Relaxed crystal structures

ScInSe3 (I4mm), relaxed in r2SCAN+rVV10:
{"group": "I4mm", "cell": {"a": 3.939, "c": 16.186}, "sites": [["Sc", "2a", 0, 0, 0], ["In", "2a", 0, 0, 0.3033], ["Se", "2a", 0, 0, 0.1469], ["Se", "2a", 0, 0, 0.4736], ["Se", "2a", 0, 0, 0.8265]]}

ScInSe3 (I41/amd), relaxed in r2SCAN+rVV10:
{"group": "I4_1/amd", "origin": 2, "cell": {"a": 7.954, "c": 33.382}, "sites": [["In", "8e", 0, 0.25, 0.2046], ["In", "8c", 0, 0, 0], ["Sc", "16h", 0, 0.9782, 0.3336], ["Se", "16h", 0, 0.9912, 0.2517], ["Se", "16h", 0, 0.0112, 0.081], ["Se", "16h", 0, 0.0252, 0.414]]}

ScInSe3 (Fddd), relaxed in r2SCAN+rVV10:
{"group": "Fddd", "origin": 2, "cell": {"a": 11.198, "b": 7.765, "c": 23.061}, "sites": [["Sc", "16g", 0.125, 0.125, 0.0439], ["In", "16g", 0.125, 0.125, 0.3724], ["Se", "16f", 0.125, 0.3703, 0.125], ["Se", "32h", 0.118, 0.3757, 0.4582]]}

ScInSe3 (F222), relaxed in r2SCAN+rVV10:
{"group": "F222", "cell": {"a": 11.097, "b": 7.729, "c": 23.237}, "sites": [["In", "8g", 0, 0, 0.0796], ["In", "8g", 0, 0, 0.2465], ["Sc", "8h", 0.25, 0.25, 0.6685], ["Sc", "8h", 0.25, 0.25, 0.499], ["Se", "8f", 0, 0.2572, 0], ["Se", "8i", 0.25, 0.5055, 0.25], ["Se", "16k", 0.9945, 0.2499, 0.3326], ["Se", "16k", 0.7521, 0.4953, 0.4185]]}

ScInSe3 (P2/c), relaxed in r2SCAN+rVV10:
{"group": "P2/c", "cell": {"a": 7.746, "b": 46.675, "c": 6.727, "beta": 125.13}, "sites": [["Sc", "2e", 0, 0.0207, 0.25], ["Sc", "2e", 0, 0.1017, 0.25], ["Sc", "2e", 0, 0.9382, 0.25], ["Sc", "2f", 0.5, 0.9396, 0.25], ["Sc", "2f", 0.5, 0.8573, 0.25], ["Sc", "2f", 0.5, 0.7773, 0.25], ["Sc", "2f", 0.5, 0.183, 0.25], ["Sc", "2e", 0, 0.1841, 0.25], ["In", "2f", 0.5, 0.2687, 0.25], ["In", "2f", 0.5, 0.3477, 0.25], ["In", "2f", 0.5, 0.6931, 0.25], ["In", "2e", 0, 0.6895, 0.25], ["In", "2e", 0, 0.603, 0.25], ["In", "2e", 0, 0.5245, 0.25], ["In", "2e", 0, 0.4379, 0.25], ["In", "2f", 0.5, 0.4343, 0.25], ["Se", "4g", 0.7533, 0.0611, 0.25], ["Se", "4g", 0.759, 0.0211, 0.7586], ["Se", "4g", 0.7496, 0.1012, 0.7583], ["Se", "4g", 0.7473, 0.1834, 0.7492], ["Se", "4g", 0.75, 0.1433, 0.241], ["Se", "4g", 0.7409, 0.2233, 0.2381], ["Se", "4g", 0.2412, 0.3084, 0.2482], ["Se", "4g", 0.2565, 0.2667, 0.7624], ["Se", "4g", 0.2592, 0.3503, 0.7648], ["Se", "4g", 0.2591, 0.4362, 0.75], ["Se", "4g", 0.2408, 0.3944, 0.2341], ["Se", "4g", 0.2435, 0.4779, 0.2343]]}

ScInSe3 (P-3m1), relaxed in r2SCAN+rVV10:
{"group": "P-3m1", "cell": {"a": 3.997, "c": 19.585}, "sites": [["Se", "2d", "1/3", "2/3", 0.0828], ["Sc", "2d", "2/3", "1/3", 0.1473], ["Se", "2c", 0, 0, 0.2291], ["In", "2c", 0, 0, 0.3567], ["Se", "2d", "1/3", "2/3", 0.4206]]}

ScInSe3 (R-3m), relaxed in r2SCAN+rVV10:
{"group": "R-3m", "cell": {"a": 3.995, "c": 117.127}, "sites": [["Se", "6c", 0, 0, 0.3471], ["Sc", "6c", 0, 0, 0.6913], ["Se", "6c", 0, 0, 0.0383], ["In", "6c", 0, 0, 0.0597], ["Se", "6c", 0, 0, 0.4037], ["Se", "6c", 0, 0, 0.7635], ["Sc", "6c", 0, 0, 0.1078], ["Se", "6c", 0, 0, 0.4547], ["In", "6c", 0, 0, 0.4761], ["Se", "6c", 0, 0, 0.8201]]}

ScInSe3 (P3m1), relaxed in r2SCAN+rVV10:
{"group": "P3m1", "cell": {"a": 3.99, "c": 9.668}, "sites": [["Se", "1a", 0, 0, 0], ["Sc", "1b", "1/3", "2/3", 0.1356], ["Se", "1c", "2/3", "1/3", 0.298], ["In", "1c", "2/3", "1/3", 0.5596], ["Se", "1b", "1/3", "2/3", 0.6862]]}

ScInSe3 (P63mc), relaxed in r2SCAN+rVV10:
{"group": "P6_3mc", "cell": {"a": 3.991, "c": 19.274}, "sites": [["Se", "2b", "1/3", "2/3", 0], ["Sc", "2a", 0, 0, 0.068], ["Se", "2b", "2/3", "1/3", 0.1494], ["In", "2b", "2/3", "1/3", 0.2805], ["Se", "2b", "1/3", "2/3", 0.3439]]}

ScInSe3 (P21/m), relaxed in r2SCAN+rVV10:
{"group": "P2_1/m", "cell": {"a": 10.556, "b": 3.975, "c": 12.436, "beta": 91.31}, "sites": [["Sc", "2e", 0.1255, 0.25, 0.0945], ["Sc", "2e", 0.6287, 0.25, 0.079], ["In", "2e", 0.1217, 0.25, 0.7048], ["In", "2e", 0.6352, 0.25, 0.4815], ["Se", "2e", 0.3546, 0.25, 0.7725], ["Se", "2e", 0.3776, 0.25, 0.076], ["Se", "2e", 0.4083, 0.25, 0.3857], ["Se", "2e", 0.872, 0.25, 0.4361], ["Se", "2e", 0.8762, 0.25, 0.0582], ["Se", "2e", 0.8875, 0.25, 0.7586]]}
